Relaxed structures from a DFT study of H2O adsorbed on Cu(100), with half a layer of Cl in fourfold hollows (c(2×2))

They can include metastable forms and reference structures, such as a clean host or a free molecule. Learned potentials proposed many of the starting structures, and made any amorphous part.

A slab (Cl8Cu64H2O), relaxed in r2SCAN+rVV10 with the first 32 atoms held:
75
Lattice="10.07 0 0 0 10.07 0 0 0 24" pbc="T T F"
Cu 1.259 1.259 5
Cu 3.776 1.259 5
Cu 6.294 1.259 5
Cu 8.811 1.259 5
Cu 1.259 3.776 5
Cu 3.776 3.776 5
Cu 6.294 3.776 5
Cu 8.811 3.776 5
Cu 1.259 6.294 5
Cu 3.776 6.294 5
Cu 6.294 6.294 5
Cu 8.811 6.294 5
Cu 1.259 8.811 5
Cu 3.776 8.811 5
Cu 6.294 8.811 5
Cu 8.811 8.811 5
Cu 0 0 6.78
Cu 2.518 0 6.78
Cu 5.035 0 6.78
Cu 7.553 0 6.78
Cu 0 2.518 6.78
Cu 2.518 2.518 6.78
Cu 5.035 2.518 6.78
Cu 7.553 2.518 6.78
Cu 0 5.035 6.78
Cu 2.518 5.035 6.78
Cu 5.035 5.035 6.78
Cu 7.553 5.035 6.78
Cu 0 7.553 6.78
Cu 2.518 7.553 6.78
Cu 5.035 7.553 6.78
Cu 7.553 7.553 6.78
Cu 1.259 1.258 8.584
Cu 3.776 1.259 8.57
Cu 6.293 1.258 8.582
Cu 8.811 1.259 8.567
Cu 1.259 3.776 8.568
Cu 3.777 3.776 8.586
Cu 6.294 3.776 8.568
Cu 8.81 3.776 8.583
Cu 1.259 6.295 8.582
Cu 3.776 6.293 8.567
Cu 6.295 6.295 8.582
Cu 8.812 6.293 8.568
Cu 1.259 8.812 8.569
Cu 3.777 8.813 8.582
Cu 6.293 8.812 8.569
Cu 8.811 8.811 8.583
Cu -0.001 -0.001 10.364
Cu 2.518 0.001 10.369
Cu 5.034 0.001 10.372
Cu 7.552 -0.001 10.366
Cu 2.518 2.518 10.367
Cu 5.034 2.518 10.368
Cu 7.552 2.517 10.366
Cu 10.069 2.518 10.364
Cu 0 5.035 10.365
Cu 2.516 5.036 10.363
Cu 5.036 5.036 10.363
Cu 7.553 5.034 10.365
Cu 0.001 7.552 10.366
Cu 2.518 7.552 10.364
Cu 5.036 7.552 10.364
Cu 7.553 7.552 10.366
Cl 1.251 1.26 12.022
Cl 6.301 1.261 12.003
Cl 3.772 3.781 12.038
Cl 8.814 3.776 12.019
Cl 1.257 6.288 12.019
Cl 6.295 6.288 12.016
Cl 3.773 8.795 12
Cl 8.814 8.808 12.017
H 3.731 2.056 13.995
O 3.88 1.154 14.296
H 3.006 0.842 14.547

A slab (Cl8Cu64H2O), relaxed in r2SCAN+rVV10 with the first 32 atoms held:
75
Lattice="10.07 0 0 0 10.07 0 0 0 24" pbc="T T F"
Cu 1.259 1.259 5
Cu 3.776 1.259 5
Cu 6.294 1.259 5
Cu 8.811 1.259 5
Cu 1.259 3.776 5
Cu 3.776 3.776 5
Cu 6.294 3.776 5
Cu 8.811 3.776 5
Cu 1.259 6.294 5
Cu 3.776 6.294 5
Cu 6.294 6.294 5
Cu 8.811 6.294 5
Cu 1.259 8.811 5
Cu 3.776 8.811 5
Cu 6.294 8.811 5
Cu 8.811 8.811 5
Cu 0 0 6.78
Cu 2.518 0 6.78
Cu 5.035 0 6.78
Cu 7.553 0 6.78
Cu 0 2.518 6.78
Cu 2.518 2.518 6.78
Cu 5.035 2.518 6.78
Cu 7.553 2.518 6.78
Cu 0 5.035 6.78
Cu 2.518 5.035 6.78
Cu 5.035 5.035 6.78
Cu 7.553 5.035 6.78
Cu 0 7.553 6.78
Cu 2.518 7.553 6.78
Cu 5.035 7.553 6.78
Cu 7.553 7.553 6.78
Cu 1.26 1.258 8.583
Cu 3.777 1.26 8.569
Cu 6.293 1.26 8.582
Cu 8.811 1.259 8.569
Cu 1.259 3.776 8.567
Cu 3.778 3.776 8.582
Cu 6.294 3.777 8.57
Cu 8.811 3.776 8.585
Cu 1.26 6.294 8.583
Cu 3.777 6.293 8.569
Cu 6.293 6.293 8.585
Cu 8.811 6.294 8.568
Cu 1.259 8.811 8.568
Cu 3.776 8.812 8.583
Cu 6.294 8.811 8.567
Cu 8.812 8.813 8.583
Cu -0.001 -0.001 10.366
Cu 2.517 -0.001 10.366
Cu 5.034 0 10.364
Cu 7.552 0 10.365
Cu 0.001 2.517 10.364
Cu 2.518 2.517 10.365
Cu 5.037 2.519 10.373
Cu 7.552 2.519 10.369
Cu 0.002 5.036 10.363
Cu 2.518 5.035 10.365
Cu 5.037 5.035 10.368
Cu 7.553 5.035 10.368
Cu 0 7.552 10.365
Cu 2.517 7.552 10.366
Cu 5.035 7.553 10.364
Cu 7.554 7.554 10.364
Cl 6.298 1.245 12.002
Cl 1.256 1.256 12.017
Cl 3.765 3.779 12.002
Cl 8.82 3.777 12.028
Cl 1.255 6.295 12.02
Cl 6.295 6.301 12.031
Cl 3.775 8.807 12.017
Cl 8.813 8.807 12.02
H 6.128 4.608 14.215
H 7.135 3.477 14.271
O 6.189 3.651 14.278

A slab (Cl8Cu64H2O), relaxed in r2SCAN+rVV10 with the first 32 atoms held:
75
Lattice="10.07 0 0 0 10.07 0 0 0 24" pbc="T T F"
Cu 1.259 1.259 5
Cu 3.776 1.259 5
Cu 6.294 1.259 5
Cu 8.811 1.259 5
Cu 1.259 3.776 5
Cu 3.776 3.776 5
Cu 6.294 3.776 5
Cu 8.811 3.776 5
Cu 1.259 6.294 5
Cu 3.776 6.294 5
Cu 6.294 6.294 5
Cu 8.811 6.294 5
Cu 1.259 8.811 5
Cu 3.776 8.811 5
Cu 6.294 8.811 5
Cu 8.811 8.811 5
Cu 0 0 6.78
Cu 2.518 0 6.78
Cu 5.035 0 6.78
Cu 7.553 0 6.78
Cu 0 2.518 6.78
Cu 2.518 2.518 6.78
Cu 5.035 2.518 6.78
Cu 7.553 2.518 6.78
Cu 0 5.035 6.78
Cu 2.518 5.035 6.78
Cu 5.035 5.035 6.78
Cu 7.553 5.035 6.78
Cu 0 7.553 6.78
Cu 2.518 7.553 6.78
Cu 5.035 7.553 6.78
Cu 7.553 7.553 6.78
Cu 1.259 1.26 8.583
Cu 3.777 1.259 8.568
Cu 6.295 1.26 8.583
Cu 8.812 1.259 8.568
Cu 1.258 3.777 8.569
Cu 3.775 3.776 8.582
Cu 6.295 3.777 8.568
Cu 8.812 3.777 8.582
Cu 1.257 6.293 8.582
Cu 3.777 6.294 8.567
Cu 6.294 6.293 8.586
Cu 8.811 6.294 8.57
Cu 1.258 8.811 8.569
Cu 3.775 8.812 8.582
Cu 6.295 8.811 8.568
Cu 8.812 8.811 8.585
Cu 0.001 0.001 10.364
Cu 2.519 -0.001 10.365
Cu 5.036 0.001 10.364
Cu 7.552 0.001 10.364
Cu 0.001 2.518 10.365
Cu 2.519 2.518 10.366
Cu 5.037 2.517 10.365
Cu 7.553 2.518 10.366
Cu 2.518 5.034 10.364
Cu 5.034 5.034 10.362
Cu 7.552 5.036 10.368
Cu 10.069 5.036 10.372
Cu 2.518 7.553 10.364
Cu 5.034 7.554 10.362
Cu 7.552 7.552 10.368
Cu 10.069 7.552 10.37
Cl 1.262 1.256 12.017
Cl 6.294 1.256 12.019
Cl 3.782 3.774 12.016
Cl 8.808 3.767 12.004
Cl 1.277 6.297 12
Cl 6.285 6.295 12.037
Cl 3.782 8.813 12.019
Cl 8.81 8.818 12.025
H 7.997 6.24 13.997
O 8.916 6.184 14.278
H 9.151 7.091 14.493

A slab (Cl8Cu64H2O), relaxed in rev-vdW-DF2 with the first 32 atoms held:
75
Lattice="10.204 0 0 0 10.204 0 0 0 24.3192" pbc="T T F"
Cu 1.276 1.276 5.066
Cu 3.826 1.276 5.066
Cu 6.378 1.276 5.066
Cu 8.928 1.276 5.066
Cu 1.276 3.826 5.066
Cu 3.826 3.826 5.066
Cu 6.378 3.826 5.066
Cu 8.928 3.826 5.066
Cu 1.276 6.378 5.066
Cu 3.826 6.378 5.066
Cu 6.378 6.378 5.066
Cu 8.928 6.378 5.066
Cu 1.276 8.928 5.066
Cu 3.826 8.928 5.066
Cu 6.378 8.928 5.066
Cu 8.928 8.928 5.066
Cu 0 0 6.87
Cu 2.551 0 6.87
Cu 5.102 0 6.87
Cu 7.653 0 6.87
Cu 0 2.551 6.87
Cu 2.551 2.551 6.87
Cu 5.102 2.551 6.87
Cu 7.653 2.551 6.87
Cu 0 5.102 6.87
Cu 2.551 5.102 6.87
Cu 5.102 5.102 6.87
Cu 7.653 5.102 6.87
Cu 0 7.653 6.87
Cu 2.551 7.653 6.87
Cu 5.102 7.653 6.87
Cu 7.653 7.653 6.87
Cu 1.277 1.275 8.691
Cu 3.826 1.275 8.68
Cu 6.376 1.276 8.692
Cu 8.929 1.276 8.679
Cu 1.276 3.827 8.678
Cu 3.827 3.826 8.693
Cu 6.379 3.827 8.679
Cu 8.93 3.826 8.694
Cu 1.277 6.378 8.694
Cu 3.826 6.378 8.68
Cu 6.376 6.377 8.692
Cu 8.929 6.378 8.679
Cu 1.275 8.929 8.68
Cu 3.825 8.929 8.692
Cu 6.378 8.929 8.678
Cu 8.929 8.929 8.697
Cu -0.001 0 10.494
Cu 2.55 -0.001 10.498
Cu 5.102 0.001 10.493
Cu 7.652 0.002 10.49
Cu 0.001 2.551 10.493
Cu 2.553 2.551 10.492
Cu 5.104 2.551 10.493
Cu 7.655 2.552 10.493
Cu 0.001 5.102 10.492
Cu 2.553 5.102 10.492
Cu 5.104 5.103 10.493
Cu 7.654 5.102 10.492
Cu -0.001 7.654 10.494
Cu 2.549 7.654 10.497
Cu 5.102 7.653 10.493
Cu 7.652 7.652 10.489
Cl 1.274 1.287 12.145
Cl 3.841 8.927 12.142
Cl 6.385 1.275 12.159
Cl 3.833 3.829 12.159
Cl 8.928 3.829 12.162
Cl 1.275 6.369 12.16
Cl 6.386 6.378 12.161
Cl 8.927 8.927 12.183
H 0.439 8.966 14.16
O 1.332 9.082 14.528
H 1.467 8.298 15.084

A slab (Cl8Cu64H2O), relaxed in vdW-DF2 with the first 32 atoms held:
75
Lattice="10.6168 0 0 0 10.6168 0 0 0 25.3032" pbc="T T F"
Cu 1.327 1.327 5.271
Cu 3.981 1.327 5.271
Cu 6.636 1.327 5.271
Cu 9.289 1.327 5.271
Cu 1.327 3.981 5.271
Cu 3.981 3.981 5.271
Cu 6.636 3.981 5.271
Cu 9.289 3.981 5.271
Cu 1.327 6.636 5.271
Cu 3.981 6.636 5.271
Cu 6.636 6.636 5.271
Cu 9.289 6.636 5.271
Cu 1.327 9.289 5.271
Cu 3.981 9.289 5.271
Cu 6.636 9.289 5.271
Cu 9.289 9.289 5.271
Cu 0 0 7.148
Cu 2.655 0 7.148
Cu 5.308 0 7.148
Cu 7.963 0 7.148
Cu 0 2.655 7.148
Cu 2.655 2.655 7.148
Cu 5.308 2.655 7.148
Cu 7.963 2.655 7.148
Cu 0 5.308 7.148
Cu 2.655 5.308 7.148
Cu 5.308 5.308 7.148
Cu 7.963 5.308 7.148
Cu 0 7.963 7.148
Cu 2.655 7.963 7.148
Cu 5.308 7.963 7.148
Cu 7.963 7.963 7.148
Cu 1.327 1.325 9.039
Cu 3.982 1.327 9.041
Cu 6.631 1.329 9.04
Cu 9.293 1.329 9.04
Cu 1.329 3.982 9.039
Cu 3.979 3.981 9.042
Cu 6.64 3.983 9.039
Cu 9.29 3.98 9.044
Cu 1.326 6.637 9.043
Cu 3.982 6.638 9.041
Cu 6.631 6.634 9.042
Cu 9.292 6.636 9.04
Cu 1.329 9.291 9.043
Cu 3.976 9.29 9.04
Cu 6.637 9.29 9.038
Cu 9.287 9.291 9.046
Cu 0.004 0.004 10.905
Cu 5.314 0.01 10.901
Cu 0.004 2.65 10.908
Cu 5.314 2.649 10.905
Cu 2.664 2.663 10.9
Cu 7.97 2.662 10.904
Cu 0.006 5.316 10.904
Cu 2.661 5.302 10.902
Cu 5.316 5.317 10.903
Cu 7.966 5.304 10.906
Cu 0.001 7.96 10.906
Cu 2.654 7.972 10.911
Cu 5.31 7.958 10.904
Cu 7.965 7.968 10.898
Cu 2.653 10.611 10.915
Cu 7.964 10.614 10.899
Cl 6.727 1.335 12.65
Cl 1.391 1.375 12.629
Cl 4.073 9.306 12.627
Cl 4.078 3.996 12.651
Cl 9.35 4.008 12.653
Cl 1.407 6.622 12.651
Cl 6.718 6.66 12.653
Cl 9.367 9.298 12.676
H 0.533 9.333 14.656
O 1.476 9.448 14.855
H 1.715 8.659 15.365

A slab (Cl8Cu64), relaxed in vdW-DF2 with the first 32 atoms held:
72
Lattice="10.6168 0 0 0 10.6168 0 0 0 25.3032" pbc="T T F"
Cu 1.327 1.327 5.271
Cu 3.981 1.327 5.271
Cu 6.636 1.327 5.271
Cu 9.289 1.327 5.271
Cu 1.327 3.981 5.271
Cu 3.981 3.981 5.271
Cu 6.636 3.981 5.271
Cu 9.289 3.981 5.271
Cu 1.327 6.636 5.271
Cu 3.981 6.636 5.271
Cu 6.636 6.636 5.271
Cu 9.289 6.636 5.271
Cu 1.327 9.289 5.271
Cu 3.981 9.289 5.271
Cu 6.636 9.289 5.271
Cu 9.289 9.289 5.271
Cu 0 0 7.148
Cu 2.655 0 7.148
Cu 5.308 0 7.148
Cu 7.963 0 7.148
Cu 0 2.655 7.148
Cu 2.655 2.655 7.148
Cu 5.308 2.655 7.148
Cu 7.963 2.655 7.148
Cu 0 5.308 7.148
Cu 2.655 5.308 7.148
Cu 5.308 5.308 7.148
Cu 7.963 5.308 7.148
Cu 0 7.963 7.148
Cu 2.655 7.963 7.148
Cu 5.308 7.963 7.148
Cu 7.963 7.963 7.148
Cu 1.327 1.329 9.042
Cu 3.982 1.325 9.04
Cu 6.634 1.328 9.042
Cu 9.29 1.325 9.04
Cu 1.327 3.979 9.04
Cu 3.981 3.983 9.042
Cu 6.636 3.979 9.04
Cu 9.288 3.982 9.042
Cu 1.326 6.636 9.042
Cu 3.982 6.633 9.04
Cu 6.636 6.637 9.042
Cu 9.29 6.633 9.04
Cu 1.328 9.287 9.04
Cu 3.98 9.29 9.042
Cu 6.636 9.288 9.04
Cu 9.29 9.292 9.042
Cu 0.005 2.648 10.903
Cu 2.649 2.65 10.904
Cu 5.314 2.648 10.904
Cu 7.96 2.652 10.905
Cu 2.66 5.302 10.904
Cu 5.303 5.304 10.904
Cu 7.968 5.303 10.903
Cu 10.614 5.307 10.905
Cu 0.006 7.956 10.904
Cu 2.652 7.961 10.905
Cu 5.314 7.956 10.903
Cu 7.957 7.958 10.904
Cu 2.66 10.611 10.904
Cu 5.306 10.615 10.905
Cu 7.968 10.61 10.904
Cu 10.612 10.612 10.904
Cl 1.329 1.251 12.649
Cl 6.673 1.281 12.649
Cl 3.986 3.902 12.649
Cl 9.325 3.938 12.648
Cl 1.365 6.589 12.649
Cl 6.637 6.559 12.649
Cl 4.016 9.247 12.648
Cl 9.295 9.21 12.649
